Relaxed structures from a DFT study of Sn on Se's site in free-standing monolayer SnSe (puckered)

They can include metastable forms and reference structures, such as a clean host or a free molecule. Learned potentials proposed many of the starting structures, and made any amorphous part.

A slab (Se49Sn51, charge +1, net moment 1 μB), relaxed in r2SCAN+rVV10:
100
Lattice="20.8404 0 0 0 22.4615 0 0 0 19" pbc="T T F"
Sn 20.83 22.355 7.524
Sn 16.6 0.113 7.825
Sn 0.016 17.892 7.795
Se 18.73 20.624 7.835
Sn 12.468 0.06 7.943
Sn 16.682 17.996 7.925
Se 2.136 20.596 7.907
Sn 8.334 0.049 8.013
Sn 4.192 0.122 8.029
Sn 12.475 4.553 8.009
Sn 16.653 4.61 7.989
Sn 16.693 9.006 8.024
Sn 0.007 13.458 7.974
Sn 4.185 13.469 8.01
Sn 12.502 13.496 8.02
Sn 16.661 13.466 7.976
Sn 4.188 17.984 7.951
Sn 8.347 17.995 7.975
Sn 12.512 18.004 7.957
Se 18.76 2.741 8.14
Sn 8.318 4.562 8.1
Sn 0.008 9.007 8.073
Sn 4.155 9.012 8.101
Sn 8.3 8.973 8.07
Sn 12.488 9.016 8.072
Sn 8.338 13.51 8.058
Se 14.583 2.691 8.197
Sn 0.057 4.534 8.152
Se 2.115 16.097 8.182
Se 18.744 16.098 8.157
Se 14.611 16.152 8.241
Se 10.403 20.638 8.234
Se 14.587 20.676 8.157
Se 10.403 2.686 8.294
Sn 4.088 4.477 8.268
Se 6.202 7.082 8.346
Se 10.4 7.125 8.326
Se 14.589 7.146 8.285
Se 18.771 7.125 8.343
Se 2.095 11.608 8.299
Se 6.279 11.625 8.328
Se 10.421 11.628 8.297
Se 14.563 11.613 8.277
Se 18.755 11.614 8.272
Se 6.258 16.121 8.254
Se 10.431 16.144 8.253
Se 6.23 20.673 8.273
Se 6.209 2.69 8.394
Se 2.094 7.158 8.406
Se 1.927 2.502 8.782
Sn 0.239 0.54 10.396
Se 20.826 18.397 10.446
Se 16.685 0.419 10.514
Sn 18.883 20.389 10.476
Se 12.508 0.405 10.618
Se 16.674 13.895 10.638
Se 20.835 13.896 10.631
Se 4.094 18.441 10.629
Se 8.345 18.373 10.64
Se 12.559 18.415 10.618
Se 16.814 18.537 10.591
Sn 2.012 20.293 10.551
Se 8.36 0.398 10.693
Se 16.701 4.847 10.693
Se 12.526 4.885 10.693
Se 8.336 9.378 10.735
Se 12.509 9.378 10.742
Se 16.661 9.412 10.686
Se 20.826 9.411 10.736
Se 4.165 13.899 10.674
Se 8.35 13.932 10.725
Se 12.522 13.922 10.687
Se 4.22 0.32 10.755
Sn 18.665 2.325 10.76
Se 8.336 4.889 10.774
Se 20.803 4.923 10.812
Se 4.176 9.415 10.767
Sn 18.759 15.768 10.843
Sn 14.627 20.317 10.838
Sn 14.572 2.279 10.857
Se 4.162 4.945 10.885
Sn 14.6 6.747 10.946
Sn 2.081 15.759 10.868
Sn 6.251 15.777 10.925
Sn 10.434 15.804 10.933
Sn 14.6 15.77 10.907
Sn 6.256 20.243 10.938
Sn 10.444 20.238 10.904
Sn 6.3 2.222 11.048
Sn 10.438 2.277 10.955
Sn 6.269 6.794 11.034
Sn 10.429 6.75 10.999
Sn 18.745 6.782 11.022
Sn 10.425 11.247 10.967
Sn 2.077 11.282 10.979
Sn 6.264 11.27 11.001
Sn 14.591 11.27 10.954
Sn 18.738 11.281 10.953
Sn 2.051 6.811 11.081
Sn 2.357 2.247 11.476

A slab (Se49Sn51, charge +1, net moment 3 μB), relaxed in r2SCAN+rVV10:
100
Lattice="20.8404 0 0 0 22.4615 0 0 0 19" pbc="T T F"
Sn 8.351 0.024 8.032
Sn 12.489 0.025 8.034
Sn 4.219 0.073 8.003
Sn 16.621 0.073 8.005
Sn 8.354 4.544 8.038
Sn 12.487 4.545 8.039
Sn 0.001 4.565 8.028
Sn 4.189 4.55 8.033
Sn 16.651 4.55 8.033
Sn -0.001 17.958 8.014
Sn -0.002 22.452 7.975
Sn 0 9.02 8.064
Sn 4.163 9.024 8.071
Sn 8.333 9.025 8.091
Sn 12.508 9.025 8.092
Sn 16.679 9.025 8.072
Sn 0 13.49 8.067
Sn 4.169 13.493 8.075
Sn 8.334 13.507 8.105
Sn 12.506 13.507 8.106
Sn 16.672 13.493 8.075
Sn 4.176 17.994 8.07
Sn 8.341 17.996 8.067
Sn 12.5 17.996 8.067
Sn 16.664 17.996 8.073
Se 18.762 2.668 8.248
Se 2.097 20.644 8.172
Se 18.741 20.644 8.174
Se 2.079 2.667 8.25
Se 6.264 2.675 8.282
Se 10.421 2.668 8.308
Se 14.576 2.675 8.284
Se 2.085 7.149 8.329
Se 6.241 7.14 8.319
Se 14.601 7.141 8.319
Se 18.756 7.149 8.329
Se 10.421 7.16 8.327
Se 2.085 11.628 8.34
Se 18.756 11.629 8.34
Se 2.086 16.129 8.323
Se 6.251 16.126 8.331
Se 10.42 16.136 8.348
Se 14.59 16.127 8.333
Se 18.753 16.128 8.324
Se 6.249 20.637 8.311
Se 10.42 20.61 8.317
Se 14.591 20.637 8.312
Se 6.258 11.636 8.351
Se 10.42 11.625 8.356
Se 14.583 11.636 8.352
Se 8.347 0.414 10.701
Se 12.493 0.413 10.702
Se 4.188 0.455 10.684
Se 16.653 0.456 10.685
Se 0 4.888 10.705
Se 4.136 4.86 10.725
Se 8.333 4.907 10.716
Se 12.508 4.907 10.716
Se 16.704 4.859 10.725
Se 0 9.379 10.737
Se 4.167 9.385 10.743
Se 16.674 9.386 10.744
Se 0.001 13.877 10.736
Se 4.163 13.884 10.746
Se 16.677 13.884 10.747
Se 0 18.417 10.688
Se 4.146 18.411 10.743
Se 8.324 18.387 10.737
Se 12.515 18.387 10.738
Se 16.696 18.413 10.746
Se 8.326 9.371 10.767
Se 12.516 9.371 10.769
Se 8.333 13.893 10.773
Se 12.507 13.894 10.774
Sn 2.038 20.286 10.827
Sn 18.804 20.286 10.829
Sn 0.002 0.315 10.931
Sn 2.207 2.36 10.885
Sn 18.637 2.358 10.883
Sn 6.303 2.301 10.953
Sn 10.42 2.282 10.978
Sn 14.538 2.301 10.954
Sn 2.068 6.772 10.996
Sn 6.253 6.761 10.981
Sn 10.42 6.775 10.996
Sn 14.589 6.76 10.981
Sn 18.772 6.772 10.996
Sn 2.082 11.249 11.011
Sn 10.42 11.238 11.025
Sn 18.758 11.25 11.012
Sn 6.244 11.251 11.022
Sn 14.597 11.252 11.023
Sn 2.085 15.736 10.997
Sn 18.755 15.735 10.997
Sn 6.244 15.761 11.003
Sn 10.42 15.757 11.021
Sn 14.595 15.761 11.005
Sn 10.42 20.247 10.991
Sn 6.259 20.26 10.984
Sn 14.58 20.26 10.986

A slab (Se49Sn51, charge +2), relaxed in HSE06:
100
Lattice="20.9809 0 0 0 22.5508 0 0 0 19" pbc="T T F"
Sn 4.264 0.075 7.708
Sn 16.717 0.075 7.707
Sn 0 4.654 7.686
Sn 0 17.945 7.743
Se 2.092 2.729 7.767
Se 18.889 2.729 7.765
Sn 4.244 4.601 7.829
Sn 16.737 4.601 7.829
Se 2.105 20.766 7.761
Se 18.876 20.766 7.759
Sn 8.42 0.006 7.865
Sn 12.561 0.006 7.865
Sn 8.422 4.587 7.907
Sn 12.559 4.587 7.906
Sn 0 9.114 7.935
Sn 0 0.121 8.023
Se 6.32 2.712 8.025
Se 14.661 2.712 8.024
Sn 4.197 9.11 7.979
Sn 16.784 9.109 7.978
Sn 0 13.538 7.981
Sn 4.218 13.563 8.038
Sn 16.763 13.563 8.038
Sn 4.184 18.094 7.98
Sn 8.392 18.086 8.035
Sn 12.589 18.086 8.035
Sn 16.798 18.094 7.98
Se 10.49 2.702 8.121
Se 2.119 7.228 8.094
Se 18.862 7.228 8.094
Sn 8.386 9.08 8.085
Sn 12.595 9.08 8.085
Se 6.29 20.723 8.102
Se 14.692 20.723 8.102
Se 6.266 7.159 8.179
Se 10.491 7.214 8.21
Se 14.716 7.158 8.178
Se 2.112 11.681 8.215
Se 18.869 11.681 8.215
Sn 8.404 13.588 8.152
Sn 12.577 13.588 8.152
Se 2.119 16.169 8.165
Se 18.862 16.169 8.164
Se 10.49 20.669 8.159
Se 6.339 11.702 8.301
Se 14.642 11.702 8.301
Se 6.257 16.227 8.296
Se 10.491 16.228 8.321
Se 14.724 16.228 8.296
Se 10.491 11.655 8.368
Se 4.137 0.504 10.388
Se 16.844 0.504 10.387
Sn 2.205 2.463 10.395
Sn 18.777 2.462 10.393
Se 0 4.922 10.392
Se 0 18.551 10.39
Sn 1.967 20.47 10.357
Sn 19.014 20.47 10.356
Se 8.391 0.425 10.532
Se 12.59 0.425 10.532
Se 4.021 4.72 10.558
Se 16.96 4.719 10.558
Se 8.367 4.912 10.607
Se 12.614 4.912 10.606
Se 0 9.387 10.622
Se 0 13.937 10.65
Se 4.021 18.684 10.645
Se 16.961 18.685 10.645
Sn 6.318 2.312 10.693
Sn 14.663 2.312 10.692
Sn 2.044 6.794 10.748
Sn 18.937 6.794 10.748
Se 4.187 9.42 10.663
Se 16.794 9.42 10.663
Se 4.175 13.946 10.714
Se 16.806 13.946 10.714
Se 8.333 18.538 10.695
Se 12.648 18.538 10.694
Sn 10.491 2.282 10.785
Sn 6.302 6.754 10.813
Sn 14.679 6.753 10.812
Se 8.346 9.336 10.783
Se 12.636 9.336 10.783
Se 8.384 13.999 10.82
Se 12.597 13.999 10.819
Sn 6.275 20.457 10.794
Sn 14.706 20.458 10.794
Sn 10.491 6.78 10.87
Sn 2.089 11.286 10.887
Sn 18.892 11.285 10.887
Sn 2.082 15.808 10.852
Sn 18.899 15.808 10.852
Sn 10.491 20.372 10.852
Sn 10.491 11.193 11.016
Sn 6.257 11.283 10.962
Sn 14.724 11.283 10.962
Sn 6.276 15.835 10.962
Sn 14.705 15.835 10.962
Sn 10.491 15.884 10.995
Sn -0.001 0.119 11.314

A slab (Se49Sn51, charge +2, net moment 2 μB), relaxed in HSE06:
100
Lattice="20.9809 0 0 0 22.5508 0 0 0 19" pbc="T T F"
Sn 16.721 0.069 7.649
Se 18.967 2.608 7.62
Sn 0.057 4.609 7.637
Sn 8.386 0.028 7.747
Sn 12.558 0.025 7.733
Sn 4.216 0.132 7.746
Sn 4.224 4.559 7.716
Sn 8.403 4.556 7.725
Sn 12.554 4.603 7.744
Sn 4.199 9.089 7.733
Sn 20.968 18.023 7.731
Se 2.074 2.658 7.85
Sn 16.799 4.525 7.775
Sn 12.599 9.038 7.799
Sn 8.37 9.08 7.773
Sn 16.813 9.07 7.764
Sn 20.975 9.068 7.754
Sn 4.178 13.564 7.789
Sn 8.409 13.557 7.828
Sn 12.606 13.578 7.807
Sn 16.782 13.557 7.78
Sn 20.976 13.551 7.768
Sn 4.185 18.072 7.822
Sn 8.379 18.106 7.8
Sn 12.572 18.093 7.779
Sn 16.783 18.067 7.78
Se 6.295 2.67 7.928
Se 14.665 2.719 7.932
Se 2.116 7.201 7.919
Se 6.28 7.18 7.944
Se 1.989 20.849 7.903
Se 18.93 20.815 7.86
Se 10.496 2.697 7.967
Se 14.752 7.121 7.965
Se 10.475 7.208 7.956
Se 18.871 7.171 7.968
Se 10.531 11.633 8.001
Se 2.089 11.672 7.99
Se 6.312 11.711 7.991
Se 14.663 11.694 8.008
Se 18.883 11.682 7.982
Se 2.106 16.194 8.006
Se 6.265 16.205 8.024
Se 10.466 16.239 8.019
Se 14.696 16.213 7.974
Se 18.872 16.18 7.994
Se 10.478 20.689 7.979
Se 14.693 20.722 7.957
Se 6.249 20.756 7.999
Sn 20.949 0.046 8.364
Sn 18.763 2.347 10.228
Se 16.769 0.523 10.335
Se 0.052 4.932 10.328
Se 8.394 0.427 10.419
Se 12.573 0.419 10.401
Se 4.171 0.504 10.431
Se 4.156 4.873 10.411
Se 8.359 4.925 10.402
Se 12.563 5.008 10.429
Se 4.194 9.43 10.415
Se 20.97 9.389 10.436
Se 16.795 9.459 10.436
Se -0.002 13.931 10.445
Se 20.965 18.488 10.407
Sn 2.221 2.436 10.512
Se 17.171 4.498 10.498
Se 12.681 9.301 10.507
Se 8.374 9.436 10.462
Se 4.19 13.926 10.471
Se 8.421 13.92 10.507
Se 16.775 13.926 10.458
Se 12.589 13.987 10.474
Se 4.11 18.548 10.495
Se 8.346 18.496 10.472
Se 12.606 18.479 10.457
Se 16.817 18.504 10.451
Sn 18.906 20.368 10.533
Sn 6.333 2.334 10.613
Sn 10.477 2.293 10.636
Sn 14.609 2.34 10.604
Sn 2.109 6.839 10.59
Sn 6.273 6.79 10.604
Sn 10.415 6.825 10.633
Sn 18.985 6.756 10.628
Sn 14.486 6.996 10.618
Sn 2.03 20.372 10.555
Sn 14.668 20.354 10.633
Sn 2.085 11.283 10.659
Sn 6.253 11.323 10.663
Sn 10.444 11.289 10.653
Sn 14.744 11.321 10.679
Sn 18.895 11.313 10.657
Sn 2.084 15.794 10.681
Sn 6.292 15.787 10.688
Sn 14.695 15.843 10.651
Sn 18.878 15.79 10.67
Sn 10.502 15.851 10.69
Sn 10.477 20.349 10.66
Sn 6.288 20.391 10.673
Sn 20.909 0.501 11.38

A slab (Se49Sn51, charge +1, net moment 1 μB), relaxed in HSE06:
100
Lattice="20.9809 0 0 0 22.5508 0 0 0 19" pbc="T T F"
Sn 16.738 0.021 7.701
Sn 4.222 0.072 7.713
Se 18.905 2.659 7.738
Sn 0.034 4.597 7.686
Sn 20.968 18 7.724
Sn 8.397 0.024 7.819
Sn 12.565 0.009 7.819
Se 2.12 2.705 7.783
Sn 4.239 4.592 7.771
Sn 8.413 4.572 7.829
Sn 12.57 4.569 7.839
Sn 16.766 4.553 7.801
Sn 0.003 9.08 7.847
Se 18.87 20.74 7.826
Se 2.084 20.761 7.761
Sn 4.213 9.087 7.864
Sn 8.404 9.081 7.933
Sn 16.802 9.071 7.883
Sn 20.976 13.546 7.874
Sn 4.208 13.555 7.907
Sn 16.768 13.561 7.907
Sn 4.16 18.111 7.906
Sn 8.368 18.092 7.925
Sn 12.566 18.067 7.903
Sn 16.772 18.075 7.875
Se 6.317 2.694 7.97
Se 10.493 2.686 8.038
Se 14.669 2.69 7.971
Se 2.114 7.206 8.001
Se 18.876 7.194 8.025
Sn 12.615 9.044 7.965
Sn 8.411 13.563 7.986
Sn 12.59 13.586 7.973
Se 18.87 16.177 8.045
Se 6.277 20.726 8.038
Se 14.677 20.696 8.036
Sn 20.95 0.125 8.077
Se 14.742 7.12 8.083
Se 6.304 7.195 8.057
Se 10.513 7.193 8.088
Se 2.105 11.682 8.082
Se 6.328 11.685 8.132
Se 14.661 11.702 8.146
Se 18.87 11.681 8.086
Se 2.11 16.182 8.054
Se 14.678 16.194 8.098
Se 10.477 20.684 8.066
Se 10.508 11.664 8.178
Se 6.243 16.236 8.158
Se 10.458 16.216 8.156
Se 4.161 0.467 10.396
Se 16.807 0.471 10.385
Sn 2.143 2.32 10.43
Sn 18.816 2.296 10.351
Se 0.03 4.89 10.375
Se 20.977 18.508 10.378
Sn 1.95 20.442 10.365
Se 8.382 0.426 10.485
Se 12.58 0.419 10.481
Se 16.975 4.69 10.514
Se 4.159 4.863 10.464
Se 8.381 4.915 10.508
Se 12.62 4.912 10.531
Se -0.001 9.404 10.523
Se 4.194 9.417 10.541
Se 20.978 13.938 10.538
Se 16.82 18.493 10.539
Sn 18.93 20.437 10.467
Sn 6.299 2.321 10.638
Sn 14.646 2.308 10.638
Se 8.4 9.396 10.615
Se 12.645 9.354 10.643
Se 16.794 9.422 10.555
Se 4.178 13.936 10.577
Se 12.587 13.984 10.636
Se 16.797 13.958 10.575
Se 8.332 18.513 10.588
Se 12.595 18.478 10.57
Se 4.032 18.635 10.579
Sn 10.48 2.287 10.703
Sn 14.731 6.712 10.72
Sn 18.958 6.744 10.679
Sn 2.094 6.785 10.661
Sn 6.266 6.766 10.713
Sn 10.479 6.786 10.748
Se 8.374 13.963 10.651
Sn 2.078 15.812 10.732
Sn 18.882 15.821 10.724
Sn 14.687 20.332 10.714
Sn 6.262 20.42 10.718
Sn 10.47 20.355 10.745
Sn 10.518 11.242 10.837
Sn 2.093 11.287 10.751
Sn 6.287 11.283 10.796
Sn 14.719 11.287 10.809
Sn 18.891 11.291 10.756
Sn 6.272 15.813 10.813
Sn 10.488 15.843 10.825
Sn 14.706 15.858 10.773
Sn 0.083 0.243 11.314

A slab (Se49Sn51, charge +1, net moment 3 μB), relaxed in HSE06:
100
Lattice="20.9809 0 0 0 22.5508 0 0 0 19" pbc="T T F"
Sn 8.406 0.03 8.041
Sn 12.575 0.03 8.041
Sn 4.242 0.08 8.016
Sn 16.737 0.079 8.013
Sn 0.001 4.587 8.037
Sn 4.221 4.576 8.04
Sn 8.41 4.568 8.047
Sn 12.571 4.568 8.047
Sn 16.76 4.576 8.04
Sn 0 18.027 8.012
Sn -0.001 22.533 8.02
Sn 0 9.064 8.073
Sn 4.193 9.066 8.079
Sn 8.39 9.069 8.101
Sn 12.591 9.069 8.102
Sn 16.788 9.067 8.079
Sn 0 13.546 8.075
Sn 4.198 13.551 8.084
Sn 8.392 13.566 8.114
Sn 12.59 13.566 8.114
Sn 16.783 13.551 8.084
Sn 4.204 18.064 8.07
Sn 8.397 18.074 8.076
Sn 12.584 18.073 8.076
Sn 16.777 18.064 8.069
Se 2.103 20.735 8.145
Se 18.877 20.735 8.14
Se 2.099 2.686 8.202
Se 6.308 2.691 8.227
Se 14.673 2.691 8.227
Se 18.883 2.686 8.202
Se 10.491 2.685 8.254
Se 2.1 7.183 8.269
Se 6.285 7.174 8.264
Se 10.49 7.197 8.27
Se 14.696 7.174 8.263
Se 18.881 7.183 8.267
Se 2.1 11.677 8.285
Se 6.302 11.688 8.299
Se 10.491 11.675 8.31
Se 14.679 11.687 8.299
Se 18.881 11.677 8.285
Se 2.101 16.191 8.27
Se 6.292 16.195 8.279
Se 10.49 16.206 8.296
Se 14.689 16.195 8.279
Se 18.88 16.19 8.269
Se 6.289 20.726 8.258
Se 10.49 20.698 8.26
Se 14.691 20.725 8.258
Se 8.403 0.42 10.708
Se 12.579 0.419 10.708
Se 4.214 0.47 10.693
Se 16.769 0.47 10.69
Se 0 4.916 10.71
Se 4.163 4.88 10.732
Se 8.39 4.933 10.723
Se 12.592 4.933 10.724
Se 16.82 4.879 10.733
Se 0 9.418 10.746
Se 0 13.933 10.742
Se 0 18.486 10.686
Se 4.172 18.487 10.741
Se 8.379 18.467 10.744
Se 12.602 18.468 10.744
Se 16.81 18.487 10.74
Sn 2.238 2.388 10.833
Sn 18.747 2.384 10.832
Se 4.196 9.427 10.751
Se 8.382 9.412 10.777
Se 12.6 9.412 10.778
Se 16.786 9.427 10.751
Se 4.192 13.943 10.754
Se 16.789 13.943 10.754
Se 8.389 13.956 10.78
Se 12.592 13.956 10.781
Sn 2.056 20.35 10.802
Sn 18.923 20.349 10.798
Sn 6.346 2.318 10.898
Sn 10.491 2.295 10.922
Sn 14.637 2.316 10.897
Sn 2.083 6.806 10.934
Sn 6.297 6.792 10.924
Sn 10.49 6.81 10.937
Sn 14.684 6.791 10.922
Sn 18.899 6.806 10.932
Sn 2.099 15.8 10.943
Sn 6.287 15.829 10.95
Sn 14.694 15.829 10.95
Sn 18.882 15.8 10.942
Sn 6.3 20.345 10.929
Sn 10.49 20.336 10.933
Sn 14.68 20.345 10.928
Sn 0.002 0.341 10.988
Sn 2.097 11.299 10.955
Sn 6.286 11.301 10.968
Sn 10.49 11.288 10.976
Sn 14.695 11.301 10.968
Sn 18.884 11.299 10.955
Sn 10.49 15.826 10.968

A slab (Se49Sn51), relaxed in HSE06:
100
Lattice="20.9809 0 0 0 22.5508 0 0 0 19" pbc="T T F"
Sn 0.387 0.286 7.687
Se 2.082 2.647 7.775
Sn 8.474 4.548 7.836
Sn 4.32 4.608 7.814
Sn 4.167 9.037 7.799
Sn 8.388 9.047 7.818
Sn 12.586 9.092 7.829
Sn 12.585 13.529 7.84
Sn 4.183 13.58 7.816
Sn 8.369 13.587 7.801
Sn 4.344 22.519 7.773
Sn 8.469 0.01 7.886
Sn 12.621 4.531 7.895
Sn 16.764 4.535 7.943
Sn 20.839 4.567 7.883
Sn 20.972 9.048 7.85
Sn 16.774 9.058 7.871
Sn 0.002 13.586 7.895
Sn 16.809 13.573 7.906
Sn 8.442 18.043 7.855
Sn 4.222 18.075 7.885
Sn 12.626 18.102 7.933
Sn 12.671 0.024 8
Se 6.346 2.699 7.99
Se 6.243 7.112 7.992
Se 2.08 7.171 8.017
Se 10.479 7.209 8.014
Se 2.091 11.692 8.027
Se 6.269 11.721 7.98
Se 10.469 11.659 7.966
Se 14.722 11.678 8.041
Se 6.337 16.171 7.987
Se 10.53 2.655 8.096
Se 14.669 7.219 8.053
Se 18.889 7.156 8.069
Se 18.892 11.7 8.074
Se 10.559 16.195 8.051
Se 14.733 16.222 8.089
Se 2.042 16.263 8.106
Sn 16.8 18.101 8.077
Sn 20.955 18.141 8.051
Se 2.184 20.744 8.052
Se 6.374 20.657 8.06
Se 10.544 20.698 8.121
Sn 16.872 0.091 8.201
Se 14.678 2.656 8.218
Se 18.901 16.215 8.202
Se 18.822 2.682 8.326
Se 14.764 20.716 8.278
Se 19.104 21.013 8.751
Sn 2.005 2.088 10.346
Se 4.236 0.461 10.418
Se 8.4 0.434 10.535
Se 4.137 4.826 10.478
Se 0.027 4.926 10.527
Se 8.383 4.949 10.498
Se 12.55 5.005 10.537
Se 0.02 9.427 10.516
Se 4.208 9.431 10.455
Se 8.339 9.427 10.468
Se 16.798 9.426 10.535
Se 12.554 9.467 10.494
Se 4.208 13.948 10.479
Se 8.393 13.924 10.46
Se 12.585 13.872 10.497
Se 4.27 18.366 10.53
Se 8.42 18.397 10.53
Sn 20.593 0.05 10.57
Se 16.725 5.018 10.581
Sn 10.446 11.347 10.643
Se 0.03 13.909 10.569
Se 16.788 13.919 10.583
Se 12.573 18.424 10.611
Se 12.567 0.417 10.658
Sn 6.326 2.34 10.664
Sn 2.09 6.778 10.684
Sn 6.251 6.759 10.666
Sn 18.879 6.81 10.742
Sn 10.471 6.859 10.691
Sn 14.653 6.886 10.731
Sn 2.115 11.303 10.691
Sn 6.273 11.326 10.65
Sn 14.673 11.303 10.71
Sn 18.905 11.293 10.734
Sn 10.486 15.75 10.712
Sn 6.268 15.881 10.667
Se 16.704 18.311 10.741
Se 0.099 18.426 10.749
Sn 6.295 20.229 10.731
Se 16.681 0.518 10.839
Sn 10.483 2.294 10.771
Sn 18.895 15.742 10.843
Sn 2.139 15.804 10.764
Sn 14.696 15.803 10.76
Sn 10.484 20.303 10.781
Sn 1.978 20.512 10.763
Sn 14.611 2.356 10.906
Sn 14.669 20.257 10.92
Sn 18.774 2.332 11.03
Sn 18.961 20.066 11.313

A slab (Se49Sn51, net moment 2 μB), relaxed in HSE06:
100
Lattice="20.9809 0 0 0 22.5508 0 0 0 19" pbc="T T F"
Sn 0 18.04 7.837
Sn 20.914 22.505 7.84
Sn 8.37 0.043 7.941
Sn 12.555 0.039 7.905
Sn 16.715 0.052 7.851
Sn 12.563 4.557 7.923
Sn 16.784 4.558 7.925
Sn 0.002 9.028 7.946
Sn 12.595 9.042 7.938
Sn 16.806 9.03 7.926
Sn 4.197 9.05 7.948
Sn 8.401 9.066 7.915
Sn 4.192 13.54 7.903
Sn 16.783 13.549 7.894
Sn 20.975 13.546 7.9
Sn 8.397 13.555 7.917
Sn 12.604 13.566 7.898
Sn 4.198 18.078 7.91
Sn 8.386 18.071 7.897
Sn 12.571 18.057 7.879
Sn 16.764 18.066 7.898
Se 18.833 20.694 7.948
Sn 4.185 0.082 7.983
Se 18.891 2.662 8.048
Sn 0.077 4.51 8.03
Sn 4.155 4.517 8.01
Sn 8.363 4.554 7.961
Se 2.103 20.69 7.973
Se 10.471 2.683 8.124
Se 14.676 2.68 8.083
Se 6.311 7.206 8.124
Se 10.498 7.173 8.122
Se 14.703 7.154 8.117
Se 2.093 11.676 8.11
Se 6.293 11.674 8.105
Se 10.504 11.687 8.095
Se 14.691 11.683 8.099
Se 18.88 11.677 8.102
Se 2.101 16.194 8.075
Se 6.292 16.191 8.08
Se 10.472 16.19 8.077
Se 14.666 16.186 8.063
Se 18.879 16.193 8.062
Se 6.272 20.729 8.134
Se 10.469 20.713 8.1
Se 14.659 20.713 8.073
Se 6.279 2.666 8.191
Se 2.096 7.169 8.171
Se 18.892 7.151 8.16
Se 2.117 2.65 8.464
Se 16.74 0.403 10.53
Se 12.581 18.433 10.546
Se 20.967 18.466 10.504
Se 8.4 0.401 10.611
Se 12.568 0.417 10.568
Se 8.397 4.941 10.619
Se 12.599 4.918 10.594
Se 16.816 4.86 10.609
Se 4.25 5.014 10.644
Se 4.197 9.446 10.61
Se 12.607 9.432 10.597
Se 16.78 9.443 10.584
Se 20.971 9.442 10.606
Se 8.418 9.462 10.58
Se 4.19 13.948 10.567
Se 8.387 13.944 10.578
Se 20.974 13.946 10.56
Se 12.596 13.959 10.558
Se 16.786 13.961 10.555
Se 4.182 18.445 10.584
Se 8.393 18.435 10.564
Se 16.78 18.444 10.556
Sn 2.045 20.319 10.618
Sn 18.979 20.437 10.61
Se 4.236 0.346 10.675
Sn 18.805 2.216 10.656
Sn 14.643 2.297 10.746
Se 20.968 4.917 10.679
Sn 2.094 15.809 10.744
Sn 6.287 15.829 10.745
Sn 10.497 15.814 10.749
Sn 18.869 15.829 10.732
Sn 14.705 15.862 10.737
Sn 14.694 20.286 10.741
Sn 0.134 0.332 10.757
Sn 10.481 2.294 10.788
Sn 2.103 6.811 10.842
Sn 10.49 6.801 10.788
Sn 14.712 6.767 10.778
Sn 18.893 6.777 10.83
Sn 6.319 6.863 10.8
Sn 2.09 11.316 10.78
Sn 6.308 11.317 10.775
Sn 10.518 11.33 10.764
Sn 14.692 11.317 10.768
Sn 18.874 11.315 10.773
Sn 6.293 20.31 10.793
Sn 10.487 20.309 10.76
Sn 6.301 2.249 10.851
Sn 2.282 2.303 11.163

A slab (Se49Sn51), relaxed in HSE06:
100
Lattice="20.9809 0 0 0 22.5508 0 0 0 19" pbc="T T F"
Sn 0.05 22.374 7.575
Sn 0.014 17.975 7.76
Se 18.876 20.679 7.788
Sn 16.756 0.124 7.892
Sn 0.006 13.517 7.944
Sn 16.773 13.515 7.936
Sn 4.226 18.042 7.899
Sn 8.417 18.051 7.903
Sn 12.605 18.079 7.908
Sn 16.802 18.078 7.895
Se 2.17 20.628 7.854
Sn 4.235 0.082 7.99
Sn 8.401 0.059 7.995
Sn 12.582 0.077 7.957
Sn 12.587 4.56 8.031
Sn 16.81 4.592 8.043
Sn 8.353 8.999 8.033
Sn 16.781 9.045 8.024
Sn 12.551 9.051 8.01
Sn 4.209 13.522 7.957
Sn 8.382 13.564 7.971
Sn 12.579 13.552 7.961
Se 18.866 16.162 8.045
Sn 8.352 4.561 8.09
Sn -0.001 9.023 8.075
Sn 4.168 9.022 8.08
Se 2.124 16.154 8.056
Se 6.319 16.176 8.112
Se 10.517 16.191 8.103
Se 14.715 16.222 8.123
Se 6.299 20.737 8.148
Se 10.491 20.737 8.132
Se 14.698 20.764 8.086
Se 10.475 2.697 8.209
Se 14.703 2.681 8.192
Sn 20.973 4.51 8.241
Se 10.455 7.13 8.235
Se 14.647 7.214 8.209
Se 2.105 11.659 8.193
Se 6.306 11.666 8.2
Se 10.481 11.701 8.17
Se 14.662 11.654 8.162
Se 18.88 11.66 8.172
Se 6.225 2.674 8.308
Sn 4.05 4.461 8.265
Se 6.252 7.123 8.262
Se 18.885 7.168 8.297
Se 18.855 2.73 8.395
Se 2.093 7.161 8.352
Se 1.944 2.528 8.758
Sn 0.094 0.561 10.413
Se 20.974 18.442 10.406
Sn 19.028 20.438 10.42
Sn 2.027 20.403 10.506
Se 16.778 0.323 10.576
Se 12.596 0.4 10.631
Se 4.197 13.969 10.612
Se 8.4 13.992 10.631
Se 12.613 13.982 10.622
Se 16.784 13.957 10.591
Se 20.977 13.965 10.594
Se 8.425 18.413 10.563
Se 4.157 18.464 10.565
Se 12.629 18.464 10.564
Se 16.925 18.584 10.562
Se 4.282 0.228 10.699
Se 8.42 0.393 10.67
Se 12.591 4.905 10.698
Se 16.717 4.992 10.696
Se 8.391 9.443 10.685
Se 4.204 9.467 10.734
Se 12.549 9.462 10.67
Se 16.759 9.469 10.68
Se 20.971 9.471 10.726
Sn 2.105 15.844 10.738
Sn 18.887 15.845 10.726
Sn 14.716 2.238 10.843
Se 8.373 4.891 10.757
Sn 10.47 11.334 10.839
Sn 14.657 11.33 10.837
Sn 14.699 15.84 10.784
Sn 6.292 15.86 10.785
Sn 10.498 15.865 10.782
Sn 6.296 20.27 10.811
Sn 10.519 20.302 10.788
Sn 14.74 20.38 10.756
Sn 10.51 2.291 10.866
Se 4.192 4.96 10.873
Se 20.925 4.957 10.88
Sn 6.285 6.808 10.942
Sn 10.487 6.762 10.903
Sn 14.661 6.839 10.883
Sn 2.095 11.34 10.87
Sn 6.304 11.33 10.872
Sn 18.862 11.341 10.85
Sn 6.32 2.199 10.951
Sn 2.057 6.815 11.028
Sn 18.835 6.825 10.976
Sn 18.766 2.27 11.061
Sn 2.353 2.07 11.425
